Relaxed structures from a DFT study of these cases:
- a 2-atom Ag cluster on 4H-SiC(0001), with one H on each top Si atom
- a single Ag adatom on 4H-SiC(0001), with one H on each top Si atom
- a 3-atom Ag cluster on 4H-SiC(0001), with one H on each top Si atom
- a 4-atom Ag cluster on 4H-SiC(0001), with one H on each top Si atom
- a 5-atom Ag cluster on 4H-SiC(0001), with one H on each top Si atom
- a 6-atom Ag cluster on 4H-SiC(0001), with one H on each top Si atom

They can include metastable forms and reference structures, such as a clean host or a free molecule. Learned potentials proposed many of the starting structures, and made any amorphous part.

A slab (Ag5C48H24Si48, net moment 1 μB), relaxed in rev-vdW-DF2 with the first 36 atoms held:
125
Lattice="10.6518 0 0 -5.3259 9.2248 0 0 0 29.3" pbc="T T F"
H 0 0 2
H 5.326 0 2
H 2.663 1.537 2
H 7.989 1.537 2
H 0 3.075 2
H 5.326 3.075 2
H -2.663 4.612 2
H 2.663 4.612 2
H 0 6.15 2
H 5.326 6.15 2
H -2.663 7.687 2
H 2.663 7.687 2
C 0 0 3.098
C 5.326 0 3.098
C 2.663 1.537 3.098
C 7.989 1.537 3.098
C 0 3.075 3.098
C 5.326 3.075 3.098
C -2.663 4.612 3.098
C 2.663 4.612 3.098
C 0 6.15 3.098
C 5.326 6.15 3.098
C -2.663 7.687 3.098
C 2.663 7.687 3.098
Si 3.551 0 3.729
Si 8.876 0 3.729
Si 0.888 1.537 3.729
Si 6.214 1.537 3.729
Si -1.775 3.075 3.729
Si 3.551 3.075 3.729
Si 0.888 4.612 3.729
Si 6.214 4.612 3.729
Si -1.775 6.15 3.729
Si 3.551 6.15 3.729
Si -4.438 7.687 3.729
Si 0.888 7.687 3.729
C 3.551 0 5.624
C 8.877 0 5.624
C 0.888 1.537 5.623
C 6.214 1.537 5.624
C -1.775 3.075 5.624
C 3.551 3.075 5.624
C 0.888 4.612 5.623
C 6.214 4.612 5.624
C -1.775 6.149 5.624
C 3.551 6.149 5.624
C -4.438 7.687 5.623
C 0.888 7.687 5.623
Si 0 0 6.259
Si 5.326 0 6.26
Si 2.663 1.537 6.26
Si 7.989 1.537 6.26
Si 0.001 3.075 6.259
Si 5.326 3.075 6.261
Si -2.663 4.612 6.26
Si 2.663 4.612 6.26
Si 0 6.149 6.259
Si 5.326 6.149 6.259
Si -2.663 7.687 6.259
Si 2.663 7.687 6.259
C 0.001 -0.001 8.148
C 5.325 -0.001 8.149
C 2.663 1.537 8.15
C 0.001 3.075 8.149
C 2.663 4.612 8.15
C 0.001 6.149 8.148
C 5.325 6.149 8.149
C -2.664 7.687 8.148
C 2.662 7.687 8.148
C 7.989 1.537 8.15
C 5.326 3.074 8.151
C -2.663 4.612 8.151
Si 1.776 -0.001 8.791
Si -0.886 1.537 8.788
Si 4.438 1.536 8.791
Si 1.776 3.074 8.792
Si 7.101 3.074 8.793
Si -0.886 4.612 8.789
Si 4.438 4.612 8.791
Si -3.551 6.15 8.79
Si 1.775 6.149 8.791
Si -0.888 7.686 8.789
Si 4.437 7.688 8.787
Si 1.774 9.223 8.789
C -0.883 1.537 10.687
C 4.437 1.536 10.687
C 1.777 3.074 10.691
C 7.102 3.074 10.697
C -0.883 4.612 10.687
C 4.438 4.612 10.69
C -3.551 6.15 10.69
C 1.776 6.15 10.689
C -0.889 7.684 10.684
C 4.436 7.691 10.684
C -3.55 9.224 10.69
C 1.774 9.223 10.689
Si 2.665 1.536 11.32
Si 7.994 1.533 11.301
Si 0.002 3.075 11.317
Si 5.323 3.072 11.322
Si -2.658 4.614 11.311
Si 2.662 4.612 11.319
Si 0 6.151 11.314
Si 5.322 6.154 11.303
Si -2.662 7.687 11.316
Si 2.663 7.687 11.314
Si -5.324 9.223 11.313
Si -0.004 9.221 11.314
H 2.666 1.534 12.819
H 8.005 1.524 12.832
H -0.005 3.074 12.817
H 5.311 3.071 12.82
H -2.649 4.617 12.826
H 2.666 4.618 12.819
H -0.002 6.155 12.815
H 5.301 6.165 12.827
H -2.66 7.685 12.817
H 2.668 7.689 12.816
H -0.009 9.215 12.819
H 5.321 9.22 12.815
Ag 7.365 1.656 14.867
Ag 5.046 5.602 14.954
Ag 7.457 4.385 15.15
Ag 5.087 0.341 15.497
Ag 5.126 3.018 15.667

A slab (Ag5C48H24Si48, net moment 0.8 μB), relaxed in PBEsol with the first 36 atoms held:
125
Lattice="10.6518 0 0 -5.3259 9.2248 0 0 0 29.3" pbc="T T F"
H 0 0 2
H 5.326 0 2
H 2.663 1.537 2
H 7.989 1.537 2
H 0 3.075 2
H 5.326 3.075 2
H -2.663 4.612 2
H 2.663 4.612 2
H 0 6.15 2
H 5.326 6.15 2
H -2.663 7.687 2
H 2.663 7.687 2
C 0 0 3.098
C 5.326 0 3.098
C 2.663 1.537 3.098
C 7.989 1.537 3.098
C 0 3.075 3.098
C 5.326 3.075 3.098
C -2.663 4.612 3.098
C 2.663 4.612 3.098
C 0 6.15 3.098
C 5.326 6.15 3.098
C -2.663 7.687 3.098
C 2.663 7.687 3.098
Si 3.551 0 3.729
Si 8.876 0 3.729
Si 0.888 1.537 3.729
Si 6.214 1.537 3.729
Si -1.775 3.075 3.729
Si 3.551 3.075 3.729
Si 0.888 4.612 3.729
Si 6.214 4.612 3.729
Si -1.775 6.15 3.729
Si 3.551 6.15 3.729
Si -4.438 7.687 3.729
Si 0.888 7.687 3.729
C 3.551 -0.001 5.618
C 8.876 0 5.618
C 0.888 1.538 5.618
C 6.214 1.537 5.618
C -1.775 3.075 5.619
C 3.551 3.075 5.618
C 0.888 4.612 5.619
C 6.214 4.612 5.618
C -1.775 6.15 5.619
C 3.551 6.149 5.618
C -4.437 7.687 5.618
C 0.888 7.687 5.618
Si 0 -0.001 6.245
Si 5.325 0 6.245
Si 2.664 1.538 6.245
Si 7.989 1.538 6.246
Si 0 3.075 6.247
Si 5.327 3.074 6.245
Si -2.662 4.612 6.247
Si 2.663 4.613 6.246
Si 0 6.149 6.246
Si 5.327 6.15 6.245
Si -2.663 7.687 6.246
Si 2.664 7.686 6.244
C 0 0.001 8.132
C 2.663 1.538 8.132
C 7.988 1.539 8.135
C 0 3.076 8.136
C 5.326 3.075 8.13
C -2.664 4.613 8.134
C 2.663 4.614 8.135
C 0.001 6.151 8.134
C 5.328 6.15 8.131
C -2.663 7.687 8.133
C 2.663 7.687 8.13
C -0.001 9.224 8.13
Si 1.775 0.001 8.76
Si -0.887 1.537 8.761
Si 4.439 1.538 8.757
Si 1.776 3.075 8.761
Si 7.098 3.078 8.764
Si -0.89 4.617 8.761
Si 4.442 4.613 8.758
Si -3.55 6.15 8.768
Si 1.774 6.154 8.763
Si -0.887 7.688 8.767
Si 4.438 7.687 8.757
Si 1.773 9.222 8.758
C 1.775 0 10.657
C 4.441 1.539 10.653
C 9.762 1.538 10.667
C 1.777 3.077 10.667
C 7.097 3.08 10.669
C -0.892 4.62 10.66
C 4.442 4.615 10.654
C -3.552 6.152 10.664
C 1.774 6.156 10.668
C -0.889 7.69 10.663
C 4.436 7.686 10.654
C 1.772 9.223 10.653
Si 5.324 0.002 11.276
Si 2.668 1.532 11.266
Si 7.981 1.533 11.252
Si -0.004 3.082 11.251
Si 5.317 3.076 11.273
Si -2.665 4.618 11.285
Si 2.671 4.618 11.252
Si -0.003 6.155 11.284
Si 5.325 6.153 11.277
Si -2.664 7.689 11.283
Si 2.666 7.695 11.273
Si 5.328 9.218 11.267
H 5.334 0.01 12.781
H 7.964 1.494 12.804
H 2.68 1.55 12.786
H -0.008 3.088 12.811
H 5.276 3.083 12.787
H -2.658 4.61 12.789
H 2.713 4.615 12.804
H -0.002 6.147 12.787
H 5.311 6.15 12.782
H -2.668 7.698 12.787
H 2.68 7.733 12.787
H 5.305 9.219 12.786
Ag 8.931 0.754 14.336
Ag 2.887 3.401 14.331
Ag 0.463 2.286 14.476
Ag -0.231 0.747 16.544
Ag 2.146 2.11 16.54

A slab (Ag5C48H24Si48, net moment 1 μB), relaxed in rev-vdW-DF2 with the first 36 atoms held:
125
Lattice="10.6518 0 0 -5.3259 9.2248 0 0 0 29.3" pbc="T T F"
H 0 0 2
H 5.326 0 2
H 2.663 1.537 2
H 7.989 1.537 2
H 0 3.075 2
H 5.326 3.075 2
H -2.663 4.612 2
H 2.663 4.612 2
H 0 6.15 2
H 5.326 6.15 2
H -2.663 7.687 2
H 2.663 7.687 2
C 0 0 3.098
C 5.326 0 3.098
C 2.663 1.537 3.098
C 7.989 1.537 3.098
C 0 3.075 3.098
C 5.326 3.075 3.098
C -2.663 4.612 3.098
C 2.663 4.612 3.098
C 0 6.15 3.098
C 5.326 6.15 3.098
C -2.663 7.687 3.098
C 2.663 7.687 3.098
Si 3.551 0 3.729
Si 8.876 0 3.729
Si 0.888 1.537 3.729
Si 6.214 1.537 3.729
Si -1.775 3.075 3.729
Si 3.551 3.075 3.729
Si 0.888 4.612 3.729
Si 6.214 4.612 3.729
Si -1.775 6.15 3.729
Si 3.551 6.15 3.729
Si -4.438 7.687 3.729
Si 0.888 7.687 3.729
C 3.551 0 5.624
C 8.877 0 5.624
C 0.888 1.537 5.625
C 6.214 1.537 5.624
C -1.775 3.075 5.624
C 3.551 3.075 5.624
C 0.888 4.612 5.625
C 6.214 4.612 5.624
C 3.551 6.149 5.624
C -1.775 6.15 5.624
C -4.438 7.687 5.624
C 0.888 7.687 5.624
Si 0 0 6.26
Si 5.326 0 6.259
Si 2.663 1.538 6.26
Si 7.989 1.538 6.259
Si 0 3.075 6.261
Si 5.326 3.074 6.258
Si -2.663 4.613 6.259
Si 2.663 4.612 6.26
Si 0 6.15 6.26
Si 5.327 6.15 6.259
Si -2.662 7.688 6.26
Si 2.663 7.687 6.258
C 0 0 8.15
C 5.326 -0.001 8.149
C 7.989 1.538 8.15
C 5.325 3.074 8.147
C -2.663 4.613 8.148
C 0 6.15 8.15
C 5.327 6.15 8.148
C -2.662 7.688 8.149
C 2.664 7.687 8.147
C 2.663 1.538 8.15
C 0 3.075 8.152
C 2.663 4.613 8.151
Si 1.775 -0.001 8.79
Si -0.887 1.537 8.791
Si 4.439 1.537 8.79
Si 1.776 3.075 8.792
Si 7.1 3.077 8.786
Si -0.888 4.613 8.79
Si 4.44 4.612 8.787
Si -3.55 6.151 8.79
Si 1.775 6.151 8.789
Si -0.888 7.687 8.793
Si 4.438 7.687 8.79
Si 1.775 9.223 8.786
C 1.775 -0.001 10.685
C 4.44 1.537 10.689
C 9.763 1.536 10.695
C 1.777 3.075 10.696
C 7.098 3.079 10.685
C -0.89 4.614 10.69
C 4.441 4.613 10.686
C -3.549 6.152 10.688
C 1.775 6.152 10.688
C -0.887 7.687 10.693
C 4.438 7.686 10.687
C 1.776 9.222 10.684
Si 5.329 0 11.314
Si 2.664 1.532 11.317
Si 7.982 1.539 11.295
Si -0.002 3.077 11.311
Si 5.324 3.075 11.314
Si -2.665 4.614 11.314
Si 2.667 4.617 11.303
Si 0.001 6.149 11.318
Si 5.328 6.151 11.312
Si -2.663 7.69 11.318
Si 2.665 7.688 11.314
Si -5.324 9.221 11.319
H 5.35 0.001 12.815
H 2.666 1.521 12.817
H 7.959 1.538 12.82
H -0.005 3.077 12.831
H 5.324 3.077 12.816
H 2.68 4.621 12.826
H 7.977 4.611 12.814
H 0.006 6.143 12.818
H 5.333 6.145 12.81
H -2.667 7.698 12.818
H 2.661 7.692 12.815
H 5.329 9.21 12.817
Ag 8.558 1.19 14.878
Ag 2.627 3.731 14.923
Ag 0.228 2.536 15.04
Ag 2.457 1.255 15.982
Ag 0.033 0.001 16.055

A slab (Ag6C48H24Si48), relaxed in r2SCAN+rVV10 with the first 36 atoms held:
126
Lattice="10.6518 0 0 -5.3259 9.2248 0 0 0 29.3" pbc="T T F"
H 0 0 2
H 5.326 0 2
H 2.663 1.537 2
H 7.989 1.537 2
H 0 3.075 2
H 5.326 3.075 2
H -2.663 4.612 2
H 2.663 4.612 2
H 0 6.15 2
H 5.326 6.15 2
H -2.663 7.687 2
H 2.663 7.687 2
C 0 0 3.098
C 5.326 0 3.098
C 2.663 1.537 3.098
C 7.989 1.537 3.098
C 0 3.075 3.098
C 5.326 3.075 3.098
C -2.663 4.612 3.098
C 2.663 4.612 3.098
C 0 6.15 3.098
C 5.326 6.15 3.098
C -2.663 7.687 3.098
C 2.663 7.687 3.098
Si 3.551 0 3.729
Si 8.876 0 3.729
Si 0.888 1.537 3.729
Si 6.214 1.537 3.729
Si -1.775 3.075 3.729
Si 3.551 3.075 3.729
Si 0.888 4.612 3.729
Si 6.214 4.612 3.729
Si -1.775 6.15 3.729
Si 3.551 6.15 3.729
Si -4.438 7.687 3.729
Si 0.888 7.687 3.729
C 3.55 0 5.618
C 8.877 -0.001 5.619
C 0.887 1.537 5.618
C 6.213 1.536 5.617
C -1.775 3.073 5.618
C 3.55 3.075 5.618
C 0.887 4.612 5.618
C 6.214 4.612 5.618
C -1.775 6.149 5.618
C 3.551 6.15 5.618
C -4.437 7.687 5.618
C 0.888 7.686 5.618
Si 2.662 1.536 6.246
Si 7.987 1.535 6.245
Si -0.001 3.073 6.246
Si 5.325 3.073 6.244
Si 2.662 4.611 6.245
Si 7.988 4.61 6.246
Si 0 6.148 6.246
Si 5.326 6.149 6.246
Si -2.663 7.685 6.246
Si 2.662 7.685 6.246
Si -0.001 9.223 6.245
Si 5.325 9.222 6.246
C 2.661 1.535 8.132
C 7.987 1.535 8.131
C -0.001 3.071 8.132
C 5.324 3.073 8.13
C 2.662 4.61 8.13
C 7.988 4.609 8.133
C -0.001 6.146 8.131
C 5.325 6.148 8.132
C -2.664 7.684 8.133
C 2.662 7.685 8.133
C -5.326 9.223 8.133
C -0.002 9.223 8.13
Si 4.437 1.534 8.763
Si 9.761 1.534 8.765
Si 1.773 3.073 8.765
Si 7.098 3.07 8.764
Si -0.889 4.608 8.765
Si 4.436 4.609 8.764
Si 1.773 6.146 8.765
Si 7.1 6.146 8.766
Si -0.888 7.683 8.764
Si 4.437 7.684 8.765
Si -3.551 9.221 8.767
Si 1.772 9.222 8.763
C 7.099 0 10.658
C 4.439 1.534 10.658
C 9.763 1.536 10.659
C 1.773 3.074 10.659
C 7.099 3.07 10.66
C -0.887 4.608 10.661
C 4.435 4.609 10.656
C 1.772 6.145 10.66
C 7.098 6.146 10.662
C -0.887 7.684 10.658
C 4.437 7.688 10.66
C -3.549 9.222 10.662
Si 0.001 0.001 11.278
Si 2.664 1.539 11.271
Si 7.99 1.535 11.275
Si 0 3.072 11.281
Si 5.324 3.075 11.274
Si 2.663 4.611 11.277
Si 7.989 4.608 11.27
Si -0.001 6.148 11.278
Si 5.321 6.148 11.276
Si -2.661 7.683 11.277
Si 2.66 7.685 11.269
Si -0.002 9.222 11.274
H 0.004 0.012 12.777
H 2.678 1.544 12.774
H 7.99 1.529 12.774
H -0.001 3.064 12.776
H 5.326 3.077 12.771
H 2.669 4.61 12.772
H 7.984 4.594 12.774
H 5.308 6.144 12.775
H -0.006 6.152 12.774
H -2.652 7.676 12.777
H 2.648 7.693 12.772
H -0.004 9.224 12.772
Ag 2.963 0.761 15.047
Ag 7.028 4.835 14.964
Ag 3.217 8.48 14.991
Ag 0.408 0.047 15.241
Ag 5.09 6.616 15.236
Ag -2.933 7.393 15.216

A slab (Ag6C48H24Si48), relaxed in r2SCAN+rVV10 with the first 36 atoms held:
126
Lattice="10.6518 0 0 -5.3259 9.2248 0 0 0 29.3" pbc="T T F"
H 0 0 2
H 5.326 0 2
H 2.663 1.537 2
H 7.989 1.537 2
H 0 3.075 2
H 5.326 3.075 2
H -2.663 4.612 2
H 2.663 4.612 2
H 0 6.15 2
H 5.326 6.15 2
H -2.663 7.687 2
H 2.663 7.687 2
C 0 0 3.098
C 5.326 0 3.098
C 2.663 1.537 3.098
C 7.989 1.537 3.098
C 0 3.075 3.098
C 5.326 3.075 3.098
C -2.663 4.612 3.098
C 2.663 4.612 3.098
C 0 6.15 3.098
C 5.326 6.15 3.098
C -2.663 7.687 3.098
C 2.663 7.687 3.098
Si 3.551 0 3.729
Si 8.876 0 3.729
Si 0.888 1.537 3.729
Si 6.214 1.537 3.729
Si -1.775 3.075 3.729
Si 3.551 3.075 3.729
Si 0.888 4.612 3.729
Si 6.214 4.612 3.729
Si -1.775 6.15 3.729
Si 3.551 6.15 3.729
Si -4.438 7.687 3.729
Si 0.888 7.687 3.729
C 3.55 0 5.618
C 8.875 -0.001 5.618
C 0.888 1.537 5.618
C 6.214 1.536 5.618
C -1.775 3.074 5.618
C 3.551 3.074 5.617
C 0.888 4.611 5.618
C 6.214 4.612 5.618
C -1.775 6.15 5.618
C 3.55 6.149 5.618
C -4.439 7.688 5.618
C 0.887 7.687 5.618
Si 10.65 -0.001 6.246
Si 2.662 1.536 6.245
Si 7.988 1.536 6.246
Si 0 3.073 6.246
Si 5.326 3.073 6.245
Si -2.663 4.611 6.246
Si 2.662 4.61 6.245
Si 0 6.148 6.245
Si 5.326 6.148 6.245
Si -2.664 7.686 6.246
Si 2.662 7.686 6.246
Si 0 9.223 6.246
C 10.65 -0.001 8.131
C 2.662 1.536 8.132
C 7.987 1.533 8.132
C 0 3.073 8.131
C 5.324 3.072 8.131
C 2.663 4.609 8.131
C 7.987 4.609 8.131
C 0 6.146 8.131
C 5.324 6.148 8.131
C -2.665 7.686 8.131
C 2.661 7.685 8.132
C -0.001 9.221 8.131
Si 4.437 1.533 8.765
Si 9.762 1.536 8.765
Si 1.774 3.072 8.766
Si 7.099 3.07 8.764
Si -0.889 4.608 8.763
Si 4.438 4.608 8.764
Si 1.775 6.145 8.764
Si 7.1 6.147 8.764
Si -0.889 7.683 8.763
Si 4.436 7.685 8.763
Si -3.553 9.223 8.764
Si 1.773 9.22 8.768
C 4.435 1.53 10.658
C 9.761 1.539 10.66
C 1.775 3.073 10.662
C 7.098 3.07 10.656
C -0.89 4.611 10.659
C 4.439 4.609 10.659
C 1.779 6.147 10.659
C 7.1 6.148 10.656
C -0.887 7.684 10.655
C 4.437 7.688 10.656
C -3.553 9.222 10.659
C 1.774 9.22 10.664
Si 10.649 0.001 11.271
Si 2.661 1.534 11.276
Si 7.986 1.536 11.278
Si -0.001 3.076 11.274
Si 5.323 3.069 11.271
Si 2.666 4.611 11.276
Si 7.984 4.609 11.273
Si 0.003 6.149 11.268
Si 5.325 6.151 11.273
Si -2.662 7.684 11.274
Si 2.665 7.685 11.28
Si -0.002 9.22 11.279
H 0.002 0.007 12.773
H 2.658 1.533 12.773
H 7.988 1.544 12.773
H -0.002 3.081 12.773
H 5.314 3.066 12.773
H 2.669 4.607 12.775
H 7.979 4.6 12.771
H 0.007 6.143 12.771
H 5.321 6.16 12.77
H -2.652 7.681 12.771
H 2.67 7.679 12.775
H -0.01 9.219 12.774
Ag 4.898 4.055 15.038
Ag -0.601 5.276 14.994
Ag -4.206 9.132 15
Ag 7.491 4.625 15.233
Ag 5.611 6.613 15.242
Ag -2.371 7.239 15.247

A slab (Ag6C48H24Si48), relaxed in r2SCAN+rVV10 with the first 36 atoms held:
126
Lattice="10.6518 0 0 -5.3259 9.2248 0 0 0 29.3" pbc="T T F"
H 0 0 2
H 5.326 0 2
H 2.663 1.537 2
H 7.989 1.537 2
H 0 3.075 2
H 5.326 3.075 2
H -2.663 4.612 2
H 2.663 4.612 2
H 0 6.15 2
H 5.326 6.15 2
H -2.663 7.687 2
H 2.663 7.687 2
C 0 0 3.098
C 5.326 0 3.098
C 2.663 1.537 3.098
C 7.989 1.537 3.098
C 0 3.075 3.098
C 5.326 3.075 3.098
C -2.663 4.612 3.098
C 2.663 4.612 3.098
C 0 6.15 3.098
C 5.326 6.15 3.098
C -2.663 7.687 3.098
C 2.663 7.687 3.098
Si 3.551 0 3.729
Si 8.876 0 3.729
Si 0.888 1.537 3.729
Si 6.214 1.537 3.729
Si -1.775 3.075 3.729
Si 3.551 3.075 3.729
Si 0.888 4.612 3.729
Si 6.214 4.612 3.729
Si -1.775 6.15 3.729
Si 3.551 6.15 3.729
Si -4.438 7.687 3.729
Si 0.888 7.687 3.729
C 3.55 -0.001 5.617
C 8.876 0 5.618
C 0.888 1.537 5.618
C 6.213 1.537 5.618
C -1.775 3.074 5.618
C 3.55 3.074 5.618
C 0.888 4.611 5.618
C 6.214 4.611 5.618
C -1.775 6.148 5.618
C 3.55 6.149 5.618
C -4.438 7.687 5.618
C 0.887 7.687 5.618
Si 2.663 1.536 6.245
Si 7.988 1.536 6.245
Si 0 3.073 6.245
Si 5.325 3.073 6.245
Si 2.663 4.611 6.245
Si 7.989 4.61 6.246
Si 0 6.147 6.246
Si 5.325 6.148 6.245
Si -2.664 7.685 6.245
Si 2.662 7.686 6.245
Si -0.001 9.223 6.245
Si 5.325 9.223 6.245
C 2.662 1.534 8.131
C 7.987 1.536 8.131
C -0.001 3.072 8.131
C 5.324 3.072 8.131
C 2.662 4.609 8.131
C 7.989 4.61 8.132
C -0.001 6.146 8.132
C 5.325 6.147 8.13
C -2.662 7.685 8.131
C 2.661 7.685 8.131
C -0.001 9.223 8.131
C 5.325 9.223 8.131
Si 4.437 1.534 8.766
Si 9.762 1.534 8.763
Si 1.773 3.07 8.764
Si 7.098 3.073 8.764
Si -0.889 4.609 8.767
Si 4.436 4.609 8.763
Si 1.774 6.145 8.763
Si 7.1 6.146 8.763
Si -0.887 7.684 8.765
Si 4.436 7.684 8.763
Si -3.551 9.221 8.764
Si 1.774 9.222 8.764
C 4.438 1.535 10.662
C 9.761 1.538 10.655
C 1.772 3.068 10.657
C 7.098 3.077 10.659
C -0.889 4.609 10.663
C 4.437 4.611 10.659
C -3.548 6.147 10.655
C 1.773 6.145 10.656
C -0.884 7.684 10.659
C 4.436 7.686 10.655
C -3.551 9.221 10.659
C 1.774 9.223 10.659
Si 10.649 0 11.272
Si 2.661 1.534 11.275
Si 7.987 1.539 11.269
Si -0.001 3.071 11.278
Si 5.324 3.075 11.275
Si 2.66 4.608 11.269
Si 7.987 4.613 11.28
Si 0.001 6.147 11.28
Si 5.329 6.151 11.27
Si -2.66 7.685 11.271
Si 2.662 7.683 11.271
Si 0.001 9.223 11.275
H 5.333 0.001 12.774
H 10.641 0.008 12.769
H 2.663 1.531 12.772
H 7.979 1.54 12.771
H 0.001 3.064 12.773
H 5.319 3.078 12.774
H 2.665 4.599 12.771
H 7.978 4.614 12.775
H 0.007 6.152 12.774
H 5.339 6.151 12.767
H -2.658 7.691 12.772
H 2.657 7.671 12.769
Ag 7.51 0.52 14.988
Ag 3.816 4.707 15.029
Ag -3.297 8.663 15.02
Ag 10.107 0.026 15.24
Ag 2.956 7.218 15.233
Ag 5.631 6.643 15.252

A slab (Ag6C48H24Si48), relaxed in r2SCAN+rVV10 with the first 36 atoms held:
126
Lattice="10.6518 0 0 -5.3259 9.2248 0 0 0 29.3" pbc="T T F"
H 0 0 2
H 5.326 0 2
H 2.663 1.537 2
H 7.989 1.537 2
H 0 3.075 2
H 5.326 3.075 2
H -2.663 4.612 2
H 2.663 4.612 2
H 0 6.15 2
H 5.326 6.15 2
H -2.663 7.687 2
H 2.663 7.687 2
C 0 0 3.098
C 5.326 0 3.098
C 2.663 1.537 3.098
C 7.989 1.537 3.098
C 0 3.075 3.098
C 5.326 3.075 3.098
C -2.663 4.612 3.098
C 2.663 4.612 3.098
C 0 6.15 3.098
C 5.326 6.15 3.098
C -2.663 7.687 3.098
C 2.663 7.687 3.098
Si 3.551 0 3.729
Si 8.876 0 3.729
Si 0.888 1.537 3.729
Si 6.214 1.537 3.729
Si -1.775 3.075 3.729
Si 3.551 3.075 3.729
Si 0.888 4.612 3.729
Si 6.214 4.612 3.729
Si -1.775 6.15 3.729
Si 3.551 6.15 3.729
Si -4.438 7.687 3.729
Si 0.888 7.687 3.729
C 8.876 -0.001 5.618
C 0.887 1.536 5.617
C 6.213 1.537 5.617
C -1.776 3.075 5.617
C 3.551 3.074 5.617
C 0.888 4.612 5.617
C 6.213 4.612 5.618
C -1.776 6.149 5.617
C 3.551 6.149 5.618
C -4.439 7.686 5.618
C 0.888 7.686 5.617
C -1.776 9.223 5.617
Si 2.662 1.535 6.245
Si 7.988 1.536 6.245
Si 0 3.073 6.244
Si 5.325 3.073 6.247
Si 2.663 4.611 6.247
Si 7.988 4.611 6.247
Si 0 6.148 6.245
Si 5.326 6.148 6.249
Si -2.664 7.685 6.247
Si 2.663 7.685 6.247
Si 0 9.223 6.245
Si 5.325 9.222 6.247
C 2.662 1.534 8.129
C 7.987 1.535 8.129
C -0.001 3.072 8.128
C 5.324 3.072 8.132
C 2.662 4.609 8.132
C 7.988 4.61 8.133
C -0.001 6.147 8.129
C 5.325 6.148 8.136
C -2.664 7.684 8.133
C 2.662 7.684 8.134
C -0.001 9.222 8.128
C 5.324 9.221 8.133
Si 4.436 1.533 8.765
Si 9.761 1.536 8.764
Si 1.773 3.07 8.765
Si 7.099 3.071 8.767
Si -0.888 4.609 8.765
Si 4.437 4.609 8.771
Si 1.773 6.145 8.767
Si 7.1 6.146 8.772
Si -0.887 7.684 8.764
Si 4.436 7.684 8.772
Si -3.552 9.222 8.766
Si 1.773 9.223 8.766
C 7.098 0.001 10.658
C 4.435 1.532 10.656
C 9.76 1.54 10.655
C 1.773 3.069 10.656
C 7.099 3.071 10.661
C -0.884 4.61 10.658
C 4.438 4.61 10.664
C -3.55 6.147 10.669
C 1.774 6.146 10.66
C -0.883 7.685 10.654
C 4.436 7.686 10.669
C -3.551 9.223 10.662
Si -0.004 0.006 11.267
Si 5.325 -0.001 11.278
Si 2.663 1.537 11.279
Si 7.988 1.537 11.279
Si 0.001 3.073 11.277
Si 5.322 3.07 11.277
Si -2.659 4.606 11.271
Si 2.661 4.606 11.276
Si 0.001 6.148 11.279
Si 5.325 6.148 11.296
Si -2.655 7.687 11.267
Si 2.656 7.687 11.272
H -0.009 0.03 12.777
H 2.665 1.539 12.772
H 7.993 1.536 12.773
H -0.003 3.069 12.771
H 5.314 3.064 12.775
H -2.65 4.591 12.777
H 2.66 4.597 12.775
H 5.325 6.147 12.79
H -0.003 6.152 12.773
H -2.631 7.694 12.777
H 2.639 7.686 12.777
H -0.004 9.219 12.771
Ag 7.002 4.601 14.854
Ag 3.155 6.781 14.865
Ag -3.07 7.296 14.88
Ag 5.176 8.655 14.87
Ag 4.265 4.254 14.975
Ag 5.449 6.337 16.153
